Relaxed crystal structures

LaCo3Ga4 (P4/mmm), relaxed in r2SCAN:
{"group": "P4/mmm", "cell": {"a": 4.133, "c": 7.698}, "sites": [["La", "1a", 0, 0, 0], ["Co", "1b", 0, 0, 0.5], ["Co", "2h", 0.5, 0.5, 0.143], ["Ga", "4i", 0, 0.5, 0.3289]]}

LaCo2Ga5 (P4/mmm), relaxed in r2SCAN:
{"group": "P4/mmm", "cell": {"a": 4.19, "c": 15.679}, "sites": [["La", "2g", 0, 0, 0.2493], ["Co", "1a", 0, 0, 0], ["Co", "1b", 0, 0, 0.5], ["Co", "2h", 0.5, 0.5, 0.1629], ["Ga", "2h", 0.5, 0.5, 0.3134], ["Ga", "4i", 0, 0.5, 0.0843], ["Ga", "4i", 0, 0.5, 0.4178]]}

La3CoGa2 (P4/mmm), relaxed in r2SCAN:
{"group": "P4/mmm", "cell": {"a": 3.688, "c": 11.344}, "sites": [["La", "2g", 0, 0, 0.1525], ["La", "1b", 0, 0, 0.5], ["Co", "1c", 0.5, 0.5, 0], ["Ga", "2h", 0.5, 0.5, 0.3253]]}

Sc3CoGa2 (P4/mmm), relaxed in r2SCAN:
{"group": "P4/mmm", "cell": {"a": 3.245, "c": 10.083}, "sites": [["Sc", "2g", 0, 0, 0.1503], ["Sc", "1b", 0, 0, 0.5], ["Co", "1c", 0.5, 0.5, 0], ["Ga", "2h", 0.5, 0.5, 0.3234]]}

SrCoGa6 (P4/mmm), relaxed in r2SCAN:
{"group": "P4/mmm", "cell": {"a": 4.22, "c": 8.188}, "sites": [["Sr", "1a", 0, 0, 0], ["Co", "1b", 0, 0, 0.5], ["Ga", "2h", 0.5, 0.5, 0.1515], ["Ga", "4i", 0, 0.5, 0.3425]]}

NaCoGa6 (P4/mmm), relaxed in r2SCAN:
{"group": "P4/mmm", "cell": {"a": 4.073, "c": 8.488}, "sites": [["Na", "1a", 0, 0, 0], ["Co", "1b", 0, 0, 0.5], ["Ga", "2h", 0.5, 0.5, 0.1456], ["Ga", "4i", 0, 0.5, 0.3425]]}

BaCoGa6 (P4/mmm), relaxed in r2SCAN:
{"group": "P4/mmm", "cell": {"a": 4.392, "c": 8.055}, "sites": [["Ba", "1a", 0, 0, 0], ["Co", "1b", 0, 0, 0.5], ["Ga", "2h", 0.5, 0.5, 0.1591], ["Ga", "4i", 0, 0.5, 0.3401]]}

BaCoGa6 (P4/mmm), relaxed in PBEsol:
{"group": "P4/mmm", "cell": {"a": 4.264, "c": 8.194}, "sites": [["Ba", "1a", 0, 0, 0], ["Co", "1b", 0, 0, 0.5], ["Ga", "2h", 0.5, 0.5, 0.1556], ["Ga", "4i", 0, 0.5, 0.3433]]}
